Relaxed point defects in IrSi (Pnma)

Each is one defect in a periodic cell, named by the atoms that it adds and removes. Nearby atoms may have rearranged, and its site needn't be the most stable one. Unless it was free, the lattice is the bulk crystal's, which may come from another functional.

One interstitial H atom (HIr8Si8), relaxed in r2SCAN with the lattice free:
17
Lattice="11.029 0 0.0449 16.5435 3.3916 0.0673 16.5685 0 6.244" pbc="T T T"
Si 18.364 2.535 0.506
Si 23.817 2.535 0.495
Ir 11.035 0.801 1.321
Ir 16.549 0.877 1.343
Ir 19.302 0.749 1.889
Ir 13.787 0.929 1.866
H 19.124 2.535 2.588
Si 21.234 2.535 2.754
Si 26.622 2.535 2.79
Si 17.563 0.817 3.606
Si 23.077 0.861 3.628
Ir 30.416 2.535 4.435
Ir 24.891 2.535 4.48
Ir 27.652 2.535 5.016
Ir 33.155 2.535 5.068
Si 20.348 0.846 5.828
Si 25.862 0.832 5.851
